Relaxed surfaces of CaPd2Zn4 (P42/mnm)

Miller indices refer to the conventional cell with roughly a = 7.6 Å, c = 4.3 Å. A slab's termination, or an adsorbate's site, needn't be the most stable one. Unless it was free, the lattice is the bulk crystal's, which may come from another functional.

A (100) slab with H added as an adsorbate (4 Ca, 1 H, 8 Pd and 16 Zn atoms), relaxed in r2SCAN with the first 15 atoms held:
29
Lattice="7.4596 0 0 0 8.4512 0 0 0 22.4796" pbc="T T F"
Ca 3.648 6.338 6.519
Zn 6.687 4.238 7.164
Zn 6.687 8.439 7.164
Zn 0.642 6.338 7.398
Zn 0.644 2.113 7.457
Pd 1.969 4.262 7.891
Pd 1.969 8.415 7.891
Pd 5.623 2.113 8.144
Pd 5.731 6.338 8.339
Zn 4.393 4.228 8.843
Zn 4.393 8.449 8.843
Zn 2.715 2.113 9.129
Zn 2.592 6.338 9.363
Ca 0 0 9.99
Ca 0 4.226 9.99
Zn 4.871 2.138 10.637
Zn 4.755 6.239 10.864
Zn 3.065 0.014 11.073
Zn 3.104 4.203 11.181
Pd 1.699 2.111 11.663
Pd 1.858 6.37 11.832
Pd 5.484 0.002 12.029
Pd 5.453 4.189 12.332
Zn 6.83 6.329 12.493
Zn 6.793 2.091 12.644
Zn 0.754 0.013 12.838
Zn 0.888 4.231 12.81
Ca 3.782 1.933 13.511
H 5.769 3.213 13.761

A (100) slab with H added as an adsorbate (4 Ca, 1 H, 8 Pd and 16 Zn atoms), relaxed in r2SCAN with the first 15 atoms held:
29
Lattice="7.4596 0 0 0 8.4512 0 0 0 22.4796" pbc="T T F"
Ca 3.648 6.338 6.519
Zn 6.687 4.238 7.164
Zn 6.687 8.439 7.164
Zn 0.642 6.338 7.398
Zn 0.644 2.113 7.457
Pd 1.969 4.262 7.891
Pd 1.969 8.415 7.891
Pd 5.623 2.113 8.144
Pd 5.731 6.338 8.339
Zn 4.393 4.228 8.843
Zn 4.393 8.449 8.843
Zn 2.715 2.113 9.129
Zn 2.592 6.338 9.363
Ca 0 0 9.99
Ca 0 4.226 9.99
Zn 4.798 2.078 10.664
Zn 4.722 6.388 10.849
Zn 3.003 4.239 10.997
Zn 3.111 0.008 11.226
Pd 1.674 2.061 11.528
Pd 1.785 6.37 11.782
Pd 5.434 4.214 12.028
Pd 5.516 0.042 12.165
Zn 6.799 6.288 12.544
Zn 6.77 2.178 12.58
Zn 0.702 0.022 12.805
Zn 0.913 4.195 12.961
Ca 3.547 2.561 13.542
H 1.818 3.876 14.319

A (100) slab with H added as an adsorbate (4 Ca, 1 H, 8 Pd and 16 Zn atoms), relaxed in r2SCAN with the first 15 atoms held:
29
Lattice="7.4596 0 0 0 8.4512 0 0 0 22.4796" pbc="T T F"
Ca 3.648 6.338 6.519
Zn 6.687 4.238 7.164
Zn 6.687 8.439 7.164
Zn 0.642 6.338 7.398
Zn 0.644 2.113 7.457
Pd 1.969 4.262 7.891
Pd 1.969 8.415 7.891
Pd 5.623 2.113 8.144
Pd 5.731 6.338 8.339
Zn 4.393 4.228 8.843
Zn 4.393 8.449 8.843
Zn 2.715 2.113 9.129
Zn 2.592 6.338 9.363
Ca 0 0 9.99
Ca 0 4.226 9.99
Zn 4.848 2.153 10.645
Zn 4.729 6.301 10.858
Zn 3.049 0.016 11.091
Zn 3.107 4.196 11.164
Pd 1.708 2.115 11.666
Pd 1.849 6.324 11.82
Pd 5.453 0.006 12.067
Pd 5.478 4.184 12.266
Zn 6.8 2.066 12.528
Zn 6.822 6.356 12.559
Zn 0.797 8.435 12.825
Zn 0.878 4.211 12.873
Ca 3.787 2.014 13.499
H 6.415 4.731 13.575

A (100) slab with CO added as an adsorbate (1 C, 4 Ca, 1 O, 8 Pd and 16 Zn atoms), relaxed in r2SCAN with the first 15 atoms held:
30
Lattice="7.4596 0 0 0 8.4512 0 0 0 22.4796" pbc="T T F"
Ca 3.648 6.338 6.519
Zn 6.687 4.238 7.164
Zn 6.687 8.439 7.164
Zn 0.642 6.338 7.398
Zn 0.644 2.113 7.457
Pd 1.969 4.262 7.891
Pd 1.969 8.415 7.891
Pd 5.623 2.113 8.144
Pd 5.731 6.338 8.339
Zn 4.393 4.228 8.843
Zn 4.393 8.449 8.843
Zn 2.715 2.113 9.129
Zn 2.592 6.338 9.363
Ca 0 0 9.99
Ca 0 4.226 9.99
Zn 4.819 2.206 10.698
Zn 4.757 6.219 10.844
Zn 3.06 8.437 11.023
Zn 3.078 4.19 11.228
Pd 1.735 2.074 11.651
Pd 1.877 6.354 11.844
Pd 5.474 8.43 11.988
Zn 6.839 6.311 12.441
Zn 6.774 2.1 12.469
Pd 5.362 4.199 12.544
Zn 0.792 4.198 12.776
Zn 0.731 8.444 12.83
Ca 3.704 1.619 13.596
C 4.654 4.053 14.312
O 4.216 3.409 15.201

A (100) slab with CO added as an adsorbate (1 C, 4 Ca, 1 O, 8 Pd and 16 Zn atoms), relaxed in r2SCAN with the first 15 atoms held:
30
Lattice="7.4596 0 0 0 8.4512 0 0 0 22.4796" pbc="T T F"
Ca 3.648 6.338 6.519
Zn 6.687 4.238 7.164
Zn 6.687 8.439 7.164
Zn 0.642 6.338 7.398
Zn 0.644 2.113 7.457
Pd 1.969 4.262 7.891
Pd 1.969 8.415 7.891
Pd 5.623 2.113 8.144
Pd 5.731 6.338 8.339
Zn 4.393 4.228 8.843
Zn 4.393 8.449 8.843
Zn 2.715 2.113 9.129
Zn 2.592 6.338 9.363
Ca 0 0 9.99
Ca 0 4.226 9.99
Zn 4.847 2.193 10.662
Zn 4.754 6.234 10.867
Zn 3.074 8.445 11.072
Zn 3.085 4.196 11.181
Pd 1.738 2.089 11.642
Pd 1.873 6.344 11.834
Pd 5.478 0.004 12.023
Zn 6.796 2.104 12.481
Zn 6.837 6.323 12.458
Pd 5.369 4.213 12.552
Zn 0.796 4.205 12.786
Zn 0.761 8.446 12.823
Ca 3.747 1.878 13.531
C 4.869 4.514 14.385
O 4.82 4.861 15.486

A (100) slab (4 Ca, 8 Pd and 16 Zn atoms), relaxed in r2SCAN with the first 15 atoms held:
28
Lattice="7.4596 0 0 0 8.4512 0 0 0 22.4796" pbc="T T F"
Ca 3.648 6.338 6.519
Zn 6.687 4.238 7.164
Zn 6.687 8.439 7.164
Zn 0.642 6.338 7.398
Zn 0.644 2.113 7.457
Pd 1.969 4.262 7.891
Pd 1.969 8.415 7.891
Pd 5.623 2.113 8.144
Pd 5.731 6.338 8.339
Zn 4.393 4.228 8.843
Zn 4.393 8.449 8.843
Zn 2.715 2.113 9.129
Zn 2.592 6.338 9.363
Ca 0 0 9.99
Ca 0 4.226 9.99
Zn 4.855 2.118 10.625
Zn 4.727 6.337 10.857
Zn 3.069 0.008 11.132
Zn 3.074 4.219 11.142
Pd 1.727 2.116 11.649
Pd 1.829 6.337 11.822
Pd 5.486 0.042 12.102
Pd 5.494 4.192 12.113
Zn 6.804 6.344 12.536
Zn 6.814 2.115 12.627
Zn 0.778 0.012 12.824
Zn 0.775 4.216 12.832
Ca 3.802 2.105 13.486
